Relaxed surfaces of RbHf4N5 (R-3m)

Miller indices refer to the conventional cell with roughly a = 3.3 Å, c = 42.8 Å. A slab's termination, or an adsorbate's site, needn't be the most stable one. Unless it was free, the lattice is the bulk crystal's, which may come from another functional.

A (0001) slab (8 Hf, 10 N and 2 Rb atoms), relaxed in r2SCAN:
20
Lattice="3.2442 0 0 0 5.6191 0 0 0 30.4599" pbc="T T F"
Rb 0 0.082 8.03
N 1.622 4.706 10.247
N 0 1.847 10.295
Hf 0 3.733 11.133
Hf 1.622 0.945 11.216
N 1.622 2.82 12.65
N 0 5.608 12.672
Hf 0 1.878 13.97
Hf 1.622 4.677 13.956
N 1.622 0.937 15.23
N 0 3.746 15.23
Hf 1.622 2.816 16.504
Hf 0 5.615 16.49
N 0 1.884 17.788
N 1.622 4.673 17.81
Hf 1.622 0.928 19.244
Hf 0 3.759 19.327
N 0 0.026 20.165
N 1.622 2.786 20.213
Rb 0 1.791 22.43

A (1 0 -1 10) slab (20 Hf, 25 N and 5 Rb atoms), relaxed in r2SCAN:
50
Lattice="3.2442 0 0 0 17.3118 0 0 0 26.265" pbc="T T F"
Rb 1.622 6.622 7.697
N 0 9.247 7.961
Hf 1.622 10.43 8.266
N 0 12.31 8.384
N 0 15.317 8.475
N 0 1.135 8.575
Hf 1.622 13.773 8.562
Hf 1.622 16.888 8.739
Hf 1.622 2.745 8.772
N 0 4.095 8.754
N 1.622 10.61 10.346
Rb 0 8.125 10.591
Hf 0 11.903 10.655
N 1.622 13.639 10.665
Hf 0 4.497 10.849
Hf 0 15.3 10.806
Hf 0 1.051 10.908
N 1.622 2.724 10.887
N 1.622 16.83 10.876
N 1.622 5.775 11.108
N 0 12.154 12.749
Hf 1.622 13.47 13.027
N 0 1.056 13.132
Rb 1.622 9.712 13.132
N 0 15.157 13.112
Hf 1.622 16.773 13.074
Hf 1.622 2.651 13.191
N 0 4.267 13.153
Hf 1.622 5.955 13.238
N 0 7.271 13.516
N 1.622 13.65 15.157
Hf 0 1.062 15.357
N 1.622 2.595 15.389
Hf 0 14.928 15.416
N 1.622 16.7 15.378
Hf 0 4.125 15.459
N 1.622 5.785 15.6
Hf 0 7.522 15.61
Rb 0 11.3 15.674
N 1.622 8.815 15.919
Hf 1.622 2.537 17.526
N 0 15.329 17.511
Hf 1.622 16.68 17.493
N 0 0.978 17.69
Hf 1.622 5.651 17.703
N 0 4.108 17.79
N 0 7.115 17.881
Hf 1.622 8.995 17.999
N 0 10.178 18.304
Rb 1.622 12.803 18.568
